Relaxed structures from a DFT study of a Si dangling bond (backed by two Si and one O) near the interface of SiO2 on Si(001)

They can include metastable forms and reference structures, such as a clean host or a free molecule. Learned potentials proposed many of the starting structures, and made any amorphous part.

A reaction's end (H8O86Si166), relaxed in r2SCAN:
260
Lattice="12.1738 0 0 0 12.1738 0 -0.3008 0.1299 29.8115" pbc="T T T"
O 0.974 8.33 0
O 5.98 6.072 0.102
Si 9.366 11.252 0.109
O 3.817 1.392 0.211
Si 2.47 8.952 0.403
Si 2.267 0.927 0.538
O 10.424 10.091 0.476
Si 4.492 5.554 0.64
Si 11.735 7.68 0.631
Si 7.121 10.569 0.627
Si 5.295 1.924 0.699
Si 11.915 3.912 0.729
Si 7.467 6.621 0.673
Si 9.567 3.287 0.891
O 9.885 0.307 1.01
Si 2.329 10.985 1.679
Si 3.525 7.342 1.823
Si 6.12 0.082 1.923
Si 1.122 2.438 1.947
Si 7.209 8.592 1.932
Si 10.914 9.434 1.921
Si 8.42 4.968 2.034
Si 12.108 5.871 1.982
Si 4.828 3.739 2.072
Si 9.668 1.397 2.216
Si 4.179 11.563 3.146
Si 5.331 8.012 3.241
Si 0.521 10.42 3.162
Si 2.925 3.144 3.315
Si 1.771 6.643 3.259
Si 9.045 9.096 3.329
Si 7.811 0.692 3.432
Si 11.588 1.786 3.447
Si 6.65 4.287 3.411
Si 10.254 5.558 3.386
Si 1.128 8.552 4.542
Si 3.551 1.223 4.562
Si 5.997 6.182 4.643
Si 4.755 9.806 4.629
Si 10.882 3.681 4.693
Si 2.369 4.92 4.723
Si 8.446 10.964 4.668
Si -0.043 12.112 4.72
Si 7.21 2.484 4.788
Si 9.655 7.346 4.759
Si 1.784 0.612 6.017
Si 5.337 1.837 6.021
Si 0.525 4.308 6.048
Si 4.206 5.532 6.041
Si 11.524 7.974 6.018
Si 2.932 9.16 5.973
Si 6.598 10.372 6.01
Si 10.265 11.559 6.044
Si 9.07 3.075 6.078
Si 7.804 6.74 6.061
Si 9.673 1.23 7.396
Si 1.147 2.456 7.369
Si 4.781 3.679 7.383
Si 8.434 4.906 7.412
Si -0.073 6.138 7.391
Si 3.567 7.358 7.379
Si 7.206 8.565 7.411
Si 10.88 9.76 7.417
Si 2.36 10.97 7.382
Si 5.987 12.196 7.379
Si 7.826 0.637 8.732
Si 11.496 1.857 8.743
Si 2.961 3.078 8.74
Si 1.751 6.731 8.748
Si 6.606 4.274 8.758
Si 10.272 5.525 8.751
Si 5.388 7.946 8.769
Si 9.044 9.151 8.773
Si 0.53 10.4 8.757
Si 4.174 11.576 8.751
Si -0.077 0.056 10.122
Si 3.562 1.246 10.099
Si 7.234 2.455 10.111
Si 10.895 3.69 10.105
Si 2.37 4.899 10.106
Si 5.991 6.099 10.127
Si 9.64 7.312 10.136
Si 1.122 8.556 10.092
Si 4.785 9.771 10.125
Si 8.438 11.002 10.106
Si 5.397 1.845 11.45
Si 2.942 9.146 11.448
Si 1.742 0.661 11.488
Si 9.06 3.094 11.466
Si 0.566 4.272 11.467
Si 4.171 5.498 11.505
Si 7.816 6.69 11.506
Si 11.48 7.938 11.461
Si 6.614 10.402 11.47
Si 10.259 11.63 11.468
Si 9.677 1.297 12.841
Si 4.797 3.642 12.838
Si -0.028 6.103 12.793
Si 3.541 7.348 12.841
Si 7.2 8.56 12.8
Si 10.834 9.775 12.786
Si 2.323 10.965 12.785
Si 6 12.226 12.842
Si 1.176 2.481 12.899
Si 8.436 4.863 12.899
Si 10.35 5.507 14.148
Si 8.997 9.213 14.148
Si 0.496 10.329 14.121
Si 4.138 11.556 14.139
Si 7.826 0.752 14.192
Si 11.492 1.904 14.239
Si 1.754 6.675 14.228
Si 5.373 7.993 14.161
Si 3.049 3.002 14.282
Si 6.561 4.248 14.263
Si 9.724 7.372 15.409
Si 5.968 6.182 15.486
Si 1.085 8.51 15.538
Si 8.38 11.076 15.497
Si -0.112 12.154 15.474
Si 3.586 1.101 15.637
Si 10.901 3.749 15.631
Si 2.508 4.876 15.596
Si 4.782 9.791 15.556
Si 7.125 2.44 15.741
H 9.575 1.357 16.381
Si 7.933 6.633 16.643
Si 1.784 0.088 16.832
Si 2.845 9.332 16.818
Si 6.428 10.951 16.805
Si 10.309 11.35 16.811
Si 8.853 3.622 16.892
Si 0.682 4.301 16.916
Si 11.301 8.349 16.852
Si 5.534 1.076 17.006
Si 4.307 5.563 17.015
H 9.741 1.361 17.114
O 8.261 5.123 17.185
O 10.775 9.838 17.167
O 2.324 10.795 17.319
O 0.453 5.743 17.634
H 4.815 4.337 17.703
O 7.852 7.714 17.863
H 10.132 11.996 18.135
O 1.015 3.286 18.154
O 3.079 8.409 18.167
O 6.829 10.199 18.224
O 1.306 0.715 18.259
O 9.193 3.139 18.43
O 11.392 7.802 18.39
Si 4.147 7.281 18.662
Si 7.016 8.702 18.82
Si 11.748 6.312 18.862
O 10.396 5.456 18.997
O 5.546 8.048 18.972
Si 1.588 2.079 19.059
Si 4.607 1.372 19.21
O 3.197 2.22 19.255
Si 9.662 4.158 19.608
O 4.327 12.043 19.802
O 3.711 6.705 20.141
O 5.627 2.154 20.202
O 0.446 6.302 20.201
O 7.832 8.814 20.208
O 0.786 1.99 20.463
O 10.741 3.397 20.5
O 8.408 4.671 20.458
H 2.144 11.005 20.585
O 6.059 5.715 20.815
Si 3.471 11.399 21.048
O 10.597 0.861 21.148
O 8.008 1.476 21.074
H 2.414 7.957 21.107
O 8.712 11.146 21.121
Si 11.533 2.194 21.195
Si 4.694 6.354 21.404
Si 6.56 2.035 21.518
Si 7.268 4.934 21.546
Si 8.128 9.695 21.533
Si 9.109 0.438 21.649
Si 0.556 6.92 21.686
O 4.23 10.113 21.671
O 1.74 8.011 21.793
O 6.744 3.519 22.139
O 11.336 7.632 22.067
O 3.35 0.357 22.204
O 5.054 7.705 22.202
O 3.989 5.248 22.344
O 6.736 9.81 22.334
O 9.217 9.033 22.504
O 5.869 1.072 22.634
Si 5.24 9.263 22.591
O 11.77 2.654 22.728
O 0.785 5.65 22.661
O 7.768 5.854 22.784
Si 4.343 1.136 23.208
O 3.909 2.686 23.172
O 9.968 4.583 23.205
Si 10.404 8.235 23.225
O 9.018 0.524 23.265
Si 3.873 4.229 23.597
Si 10.989 3.513 23.858
Si 8.954 5.66 23.87
O 9.74 7.046 24.114
Si 1.074 5.287 24.199
O 11.296 9.152 24.225
O 4.978 9.435 24.189
O 2.453 4.479 24.315
O 11.292 0.243 24.46
Si 9.838 0.932 24.588
O 4.25 0.45 24.68
O 10.075 2.522 24.745
O 5.044 4.51 24.689
O -0.102 4.312 24.755
O 1.138 6.655 25.041
O 1.696 12 24.956
O 4.808 7.053 25.126
O 8.391 5.113 25.272
Si 5.434 8.509 25.445
O 7.062 8.495 25.594
Si 0.219 12.164 25.602
Si 11.182 9.383 25.835
Si 3.087 12.278 25.755
O 9.056 0.441 25.891
Si 4.946 5.624 25.861
O 9.587 9.432 26.091
O -0.243 10.757 26.299
Si 1.117 7.376 26.484
O 2.261 8.521 26.499
O 0.314 1.325 26.56
O 11.864 8.14 26.639
Si 8.072 9.263 26.612
O 2.911 1.398 26.725
Si 7.748 5.074 26.747
O 3.307 11.006 26.723
O 3.674 5.267 26.771
O 6.281 5.75 26.753
O 7.45 10.748 26.815
O 4.82 8.976 26.874
O 7.453 3.551 27.182
Si 8.272 12.092 27.181
Si 3.324 9.48 27.25
Si 1.559 1.932 27.451
O 1.752 3.553 27.61
O 1.381 6.212 27.602
O 7.265 1.033 27.756
Si 2.476 5.011 27.815
O 8.733 5.868 27.765
O 8.171 8.466 28.013
Si 7.283 2.514 28.401
O 9.323 11.729 28.356
Si 8.741 7.151 28.79
O 3.023 9.385 28.84
O 1.274 1.214 28.879
H -0.159 4.281 29.132
O 5.892 2.614 29.241
H 6.033 10.482 29.196
O 8.562 2.794 29.344
O 3.161 5.152 29.279
O 10.271 7.424 29.319

A reaction's end (H8O86Si166), relaxed in r2SCAN:
260
Lattice="12.1738 0 0 0 12.1738 0 -0.3008 0.1299 29.8115" pbc="T T T"
O 0.97 8.326 0.002
O 5.974 6.073 0.099
Si 9.365 11.252 0.106
O 3.808 1.393 0.206
Si 2.465 8.943 0.411
Si 2.26 0.928 0.545
O 10.424 10.09 0.47
Si 4.487 5.555 0.639
Si 11.73 7.676 0.63
Si 7.12 10.569 0.622
Si 5.29 1.925 0.687
Si 11.912 3.91 0.729
Si 7.464 6.617 0.665
Si 9.564 3.286 0.887
O 9.887 0.306 1.009
Si 2.327 10.983 1.678
Si 3.522 7.34 1.829
Si 6.117 0.084 1.914
Si 7.209 8.591 1.923
Si 10.911 9.434 1.917
Si 1.12 2.441 1.953
Si 8.418 4.968 2.029
Si 12.106 5.869 1.981
Si 4.827 3.737 2.065
Si 9.667 1.397 2.213
Si 4.179 11.565 3.14
Si 5.332 8.014 3.235
Si 0.518 10.421 3.158
Si 2.925 3.147 3.313
Si 1.767 6.642 3.26
Si 9.043 9.098 3.323
Si 7.807 0.693 3.425
Si 11.584 1.788 3.447
Si 6.648 4.287 3.405
Si 10.25 5.559 3.382
Si 1.128 8.555 4.538
Si 3.551 1.225 4.557
Si 5.997 6.184 4.634
Si 4.758 9.81 4.621
Si 10.879 3.685 4.691
Si 2.369 4.922 4.721
Si 8.445 10.966 4.662
Si -0.044 12.114 4.717
Si 7.21 2.485 4.782
Si 9.655 7.349 4.753
Si 1.785 0.614 6.011
Si 5.337 1.84 6.016
Si 0.524 4.312 6.043
Si 4.208 5.536 6.034
Si 11.524 7.978 6.013
Si 2.936 9.163 5.963
Si 6.599 10.374 6.005
Si 10.264 11.562 6.04
Si 9.068 3.077 6.075
Si 7.802 6.743 6.051
Si 9.674 1.233 7.394
Si 1.147 2.46 7.361
Si 4.781 3.683 7.376
Si 8.428 4.911 7.402
Si -0.069 6.145 7.384
Si 3.574 7.363 7.37
Si 7.207 8.566 7.404
Si 10.882 9.763 7.412
Si 2.366 10.971 7.372
Si 5.99 12.2 7.373
Si 7.825 0.644 8.729
Si 11.501 1.862 8.737
Si 2.96 3.085 8.732
Si 10.269 5.531 8.733
Si 1.761 6.738 8.738
Si 0.539 10.4 8.747
Si 4.177 11.58 8.743
Si 6.604 4.28 8.752
Si 5.391 7.946 8.764
Si 9.044 9.154 8.765
Si -0.059 0.058 10.108
Si 3.567 1.253 10.085
Si 7.23 2.463 10.106
Si 10.894 3.704 10.088
Si 2.376 4.91 10.098
Si 5.987 6.099 10.129
Si 9.641 7.313 10.124
Si 1.138 8.561 10.087
Si 4.79 9.774 10.115
Si 8.434 11.004 10.098
Si 5.389 1.858 11.445
Si 9.062 3.109 11.449
Si 0.563 4.291 11.446
Si 11.49 7.927 11.44
Si 10.271 11.633 11.437
Si 1.756 0.67 11.48
Si 4.17 5.492 11.515
Si 7.822 6.686 11.499
Si 2.957 9.151 11.451
Si 6.607 10.414 11.467
Si 10.856 9.774 12.744
Si 5.981 0.067 12.836
Si 9.689 1.299 12.798
Si -0.025 6.109 12.797
Si 3.545 7.349 12.846
Si 7.183 8.556 12.781
Si 2.385 10.99 12.785
Si 1.2 2.513 12.862
Si 4.786 3.638 12.857
Si 8.441 4.866 12.904
Si 7.83 0.784 14.133
Si 9.02 9.185 14.095
Si 0.532 10.305 14.067
Si 11.504 1.936 14.167
Si 10.362 5.502 14.163
Si 1.754 6.685 14.24
Si 5.378 7.98 14.175
Si 4.147 11.624 14.203
Si 3.036 2.98 14.298
Si 6.576 4.227 14.264
Si 9.718 7.382 15.42
Si 8.246 11.052 15.383
Si -0.002 12.207 15.357
Si 5.983 6.161 15.495
Si 10.959 3.723 15.625
Si 2.519 4.884 15.596
Si 1.084 8.533 15.552
Si 4.769 9.782 15.554
Si 3.674 1.177 15.73
Si 7.174 2.415 15.731
Si 10.332 11.231 16.279
Si 7.952 6.572 16.657
Si 1.842 0.131 16.803
Si 11.284 8.398 16.849
Si 2.844 9.359 16.835
Si 6.404 10.886 16.835
Si 8.93 3.544 16.859
Si 0.703 4.336 16.931
Si 4.313 5.566 17.022
O 8.329 5.052 17.114
O 10.748 9.937 17.137
Si 5.919 1.034 17.308
O 2.326 10.828 17.329
O 0.389 5.79 17.605
H 4.806 4.34 17.721
O 7.876 7.561 17.951
H 7.234 0.973 18.131
O 1.222 0.773 18.173
O 1.042 3.366 18.204
O 3.085 8.428 18.178
O 6.945 10.093 18.177
H 9.715 0.3 18.252
O 9.286 3.106 18.404
O 11.348 7.861 18.389
H 10.397 0.096 18.497
Si 4.15 7.289 18.668
Si 7.056 8.622 18.843
Si 11.709 6.358 18.853
Si 1.571 2.086 19.039
O 10.364 5.496 19.015
O 5.554 8.046 18.985
O 3.177 2.16 19.237
Si 4.604 1.337 19.276
Si 9.672 4.153 19.589
O 4.305 12.007 19.869
O 3.712 6.708 20.145
O 0.427 6.357 20.179
O 7.857 8.774 20.236
O 5.522 2.157 20.344
O 0.766 1.962 20.442
O 8.38 4.609 20.416
O 10.763 3.431 20.503
H 2.097 11.031 20.667
O 6.059 5.694 20.802
O 10.564 0.882 21.131
O 7.967 1.464 21.097
H 2.416 7.983 21.128
O 8.709 11.138 21.118
Si 3.445 11.378 21.111
Si 11.524 2.2 21.185
Si 4.699 6.335 21.4
Si 7.275 4.92 21.531
Si 8.118 9.691 21.545
Si 6.539 2.038 21.589
Si 9.087 0.437 21.651
Si 0.538 6.952 21.675
O 4.173 10.054 21.693
O 1.725 8.038 21.796
O 11.319 7.669 22.054
O 6.762 3.528 22.184
O 5.069 7.674 22.216
O 3.376 0.319 22.285
O 3.992 5.22 22.329
O 6.705 9.82 22.306
O 0.763 5.678 22.647
O 9.19 9.051 22.551
Si 5.226 9.239 22.593
O 5.893 1.083 22.74
O 11.77 2.645 22.721
O 7.8 5.871 22.737
O 3.891 2.669 23.211
O 9.964 4.573 23.196
Si 10.396 8.246 23.235
O 9.024 0.512 23.267
Si 4.356 1.127 23.276
Si 3.866 4.222 23.598
Si 10.99 3.508 23.849
Si 8.956 5.66 23.851
O 9.754 7.037 24.113
Si 1.062 5.306 24.183
O 11.297 9.155 24.234
O 4.982 9.423 24.193
O 2.443 4.502 24.299
O 11.301 0.242 24.462
Si 9.844 0.927 24.587
O 10.079 2.518 24.741
O -0.104 4.319 24.739
O 5.035 4.511 24.689
O 4.262 0.453 24.752
O 1.125 6.667 25.037
O 1.701 12 24.989
O 4.795 7.05 25.138
O 8.365 5.121 25.247
Si 5.431 8.502 25.453
O 7.059 8.486 25.603
Si 0.217 12.166 25.616
Si 11.177 9.386 25.843
Si 3.083 12.279 25.803
O 9.062 0.438 25.89
Si 4.935 5.619 25.866
O 9.582 9.429 26.092
O -0.253 10.762 26.312
Si 1.111 7.38 26.484
O 2.259 8.522 26.503
O 0.301 1.33 26.571
O 11.86 8.145 26.648
Si 8.067 9.264 26.615
Si 7.742 5.077 26.731
O 2.898 1.4 26.766
O 3.663 5.255 26.773
O 6.271 5.742 26.757
O 7.447 10.749 26.81
O 3.297 11.007 26.771
O 4.818 8.978 26.879
O 7.461 3.552 27.172
Si 8.271 12.093 27.177
Si 3.323 9.472 27.265
Si 1.538 1.938 27.471
O 1.731 3.559 27.623
O 1.374 6.215 27.599
O 7.264 1.035 27.748
O 8.732 5.878 27.741
Si 2.464 5.012 27.819
O 8.168 8.473 28.02
Si 7.281 2.517 28.392
O 9.319 11.729 28.353
Si 8.738 7.149 28.781
O 1.246 1.222 28.898
O 3.029 9.357 28.854
H -0.162 4.282 29.133
O 5.886 2.616 29.228
H 6.034 10.484 29.189
O 8.555 2.795 29.342
O 3.151 5.159 29.281
O 10.267 7.418 29.317

A reaction's end (H8O86Si166), relaxed in r2SCAN:
260
Lattice="12.1738 0 0 0 12.1738 0 -0.3008 0.1299 29.8115" pbc="T T T"
O 0.975 8.327 0.001
O 5.981 6.071 0.1
Si 9.367 11.247 0.117
O 3.821 1.389 0.211
Si 2.47 8.949 0.406
Si 2.271 0.924 0.542
O 10.426 10.086 0.481
Si 4.493 5.554 0.637
Si 11.736 7.677 0.631
Si 7.122 10.565 0.63
Si 5.3 1.924 0.696
Si 11.918 3.908 0.73
Si 7.47 6.618 0.669
Si 9.57 3.284 0.891
O 9.887 0.303 1.015
Si 2.331 10.982 1.681
Si 3.527 7.34 1.825
Si 6.122 0.081 1.923
Si 1.124 2.434 1.95
Si 7.211 8.588 1.932
Si 10.916 9.429 1.925
Si 8.422 4.966 2.032
Si 12.111 5.867 1.98
Si 4.83 3.737 2.068
Si 9.669 1.395 2.219
Si 4.182 11.561 3.146
Si 5.333 8.009 3.241
Si 0.523 10.417 3.164
Si 2.927 3.141 3.314
Si 1.772 6.64 3.258
Si 9.047 9.092 3.331
Si 7.812 0.689 3.433
Si 11.589 1.783 3.449
Si 6.651 4.285 3.408
Si 10.256 5.554 3.384
Si 1.131 8.549 4.542
Si 3.552 1.22 4.561
Si 5.999 6.178 4.641
Si 4.759 9.804 4.628
Si 10.882 3.679 4.692
Si 2.37 4.917 4.722
Si 8.448 10.961 4.668
Si -0.043 12.109 4.722
Si 7.21 2.482 4.787
Si 9.658 7.342 4.758
Si 1.785 0.609 6.017
Si 5.337 1.835 6.02
Si 0.526 4.305 6.046
Si 4.207 5.529 6.038
Si 11.528 7.971 6.018
Si 2.936 9.156 5.971
Si 6.601 10.369 6.011
Si 10.266 11.556 6.046
Si 9.069 3.072 6.077
Si 7.807 6.735 6.058
Si 9.672 1.228 7.396
Si 1.146 2.454 7.367
Si 4.78 3.676 7.381
Si 8.432 4.902 7.412
Si -0.07 6.135 7.389
Si 3.572 7.354 7.377
Si 7.21 8.559 7.407
Si 10.883 9.755 7.417
Si 2.362 10.965 7.38
Si 5.99 12.195 7.378
Si 7.826 0.637 8.733
Si 11.497 1.856 8.742
Si 2.959 3.077 8.738
Si 10.273 5.521 8.746
Si 1.756 6.725 8.745
Si 4.176 11.572 8.747
Si 6.603 4.272 8.758
Si 5.394 7.938 8.765
Si 9.046 9.143 8.771
Si 0.534 10.392 8.757
Si -0.074 0.052 10.115
Si 3.564 1.245 10.091
Si 7.234 2.458 10.113
Si 10.898 3.692 10.104
Si 2.374 4.898 10.109
Si 5.99 6.093 10.132
Si 9.639 7.303 10.134
Si 1.125 8.546 10.092
Si 4.79 9.763 10.114
Si 8.437 10.996 10.1
Si 5.394 1.844 11.447
Si 2.953 9.133 11.438
Si 1.747 0.66 11.479
Si 9.063 3.102 11.466
Si 0.567 4.278 11.469
Si 4.171 5.493 11.517
Si 7.818 6.678 11.511
Si 11.479 7.923 11.458
Si 6.612 10.394 11.463
Si 10.26 11.624 11.456
Si 9.68 1.296 12.821
Si 4.807 3.637 12.849
Si -0.035 6.099 12.813
Si 7.191 8.549 12.792
Si 10.832 9.764 12.768
Si 2.337 10.957 12.76
Si 5.998 12.222 12.83
Si 1.185 2.485 12.887
Si 8.446 4.862 12.921
Si 3.532 7.343 12.852
Si 8.992 9.2 14.128
Si 0.509 10.315 14.081
Si 4.138 11.552 14.129
Si 7.832 0.746 14.164
Si 11.497 1.901 14.209
Si 10.356 5.506 14.193
Si 5.373 7.974 14.164
Si 3.046 3.013 14.283
Si 6.577 4.223 14.283
Si 1.738 6.692 14.251
Si 9.719 7.399 15.441
Si 8.376 11.071 15.45
Si -0.086 12.146 15.401
Si 5.974 6.163 15.496
Si 4.769 9.777 15.545
Si 3.583 1.104 15.621
Si 10.924 3.704 15.645
Si 2.502 4.888 15.606
Si 1.053 8.54 15.56
Si 7.145 2.388 15.751
Si 7.941 6.592 16.659
Si 10.308 11.437 16.713
Si 1.776 0.105 16.804
Si 2.829 9.354 16.821
Si 6.43 10.925 16.769
Si 8.885 3.552 16.892
Si 0.684 4.317 16.937
Si 11.254 8.454 16.891
Si 5.521 1.044 16.991
Si 4.303 5.571 17.024
O 8.291 5.064 17.138
O 10.746 9.954 17.255
O 2.326 10.824 17.325
O 0.39 5.774 17.605
H 4.794 4.348 17.728
H 10.126 0.162 17.878
O 7.842 7.621 17.923
O 1.267 0.769 18.202
O 1.056 3.355 18.207
O 3.064 8.426 18.168
O 6.87 10.154 18.168
O 9.22 3.102 18.436
O 11.343 7.84 18.403
H 7.981 0.884 18.701
Si 4.136 7.3 18.661
H 7.839 0.161 18.791
Si 11.703 6.339 18.848
Si 7.02 8.677 18.82
O 10.36 5.468 19
O 5.529 8.074 18.977
Si 1.592 2.091 19.057
Si 4.619 1.341 19.208
O 3.204 2.182 19.259
Si 9.661 4.146 19.607
O 4.343 12.017 19.813
O 3.701 6.72 20.14
O 5.651 2.123 20.19
O 0.416 6.319 20.18
O 7.827 8.833 20.209
O 0.787 1.973 20.458
O 10.759 3.409 20.496
O 8.388 4.629 20.451
H 2.138 11.015 20.582
O 6.063 5.745 20.792
H 2.405 7.958 21.096
O 8.67 11.181 21.119
Si 3.467 11.393 21.055
O 10.592 0.869 21.163
O 8.031 1.544 21.16
Si 11.538 2.196 21.193
Si 4.692 6.362 21.395
Si 6.55 2.054 21.535
Si 7.252 4.941 21.532
Si 8.114 9.718 21.534
Si 9.107 0.453 21.677
Si 0.536 6.935 21.665
O 4.208 10.101 21.686
O 1.716 8.032 21.765
O 6.678 3.55 22.135
O 11.317 7.646 22.054
O 3.349 0.354 22.208
O 5.046 7.702 22.213
O 3.997 5.24 22.323
O 6.722 9.813 22.336
O 9.217 9.071 22.502
O 5.861 1.084 22.645
O 0.777 5.669 22.644
Si 5.23 9.26 22.6
O 11.78 2.665 22.723
O 7.77 5.857 22.764
Si 4.334 1.138 23.214
O 3.889 2.684 23.176
O 9.97 4.593 23.197
Si 10.394 8.252 23.217
O 9.029 0.487 23.294
Si 3.872 4.232 23.585
Si 10.993 3.522 23.849
Si 8.951 5.667 23.856
O 9.724 7.061 24.099
Si 1.072 5.306 24.182
O 11.296 9.155 24.221
O 4.975 9.434 24.199
O 2.453 4.501 24.297
O 11.312 0.253 24.462
Si 9.854 0.933 24.599
O 4.252 0.452 24.686
O 10.079 2.527 24.731
O -0.1 4.328 24.743
O 5.042 4.511 24.677
O 1.139 6.671 25.028
O 1.706 11.994 24.968
O 4.806 7.052 25.128
O 8.387 5.119 25.259
Si 5.435 8.506 25.451
O 7.062 8.494 25.598
Si 0.229 12.164 25.609
Si 11.183 9.384 25.831
Si 3.095 12.277 25.766
O 9.086 0.453 25.913
Si 4.945 5.62 25.856
O 9.589 9.43 26.088
O -0.243 10.757 26.3
Si 1.12 7.38 26.477
O 2.264 8.526 26.5
O 0.321 1.324 26.566
O 11.866 8.141 26.636
Si 8.074 9.267 26.611
O 2.918 1.397 26.735
Si 7.75 5.076 26.737
O 6.28 5.743 26.748
O 3.321 11.007 26.735
O 3.675 5.257 26.766
O 7.458 10.755 26.806
O 4.823 8.97 26.882
O 7.464 3.552 27.178
Si 8.282 12.094 27.186
Si 3.329 9.479 27.256
Si 1.564 1.932 27.458
O 1.753 3.553 27.615
O 1.384 6.212 27.59
O 7.27 1.034 27.756
Si 2.477 5.011 27.811
O 8.734 5.877 27.752
O 8.174 8.473 28.015
Si 7.288 2.516 28.398
O 9.323 11.722 28.364
Si 8.742 7.154 28.785
O 3.026 9.38 28.846
O 1.276 1.213 28.885
H -0.156 4.276 29.132
O 5.896 2.615 29.238
H 6.037 10.48 29.196
O 8.566 2.793 29.343
O 3.161 5.159 29.275
O 10.272 7.423 29.318
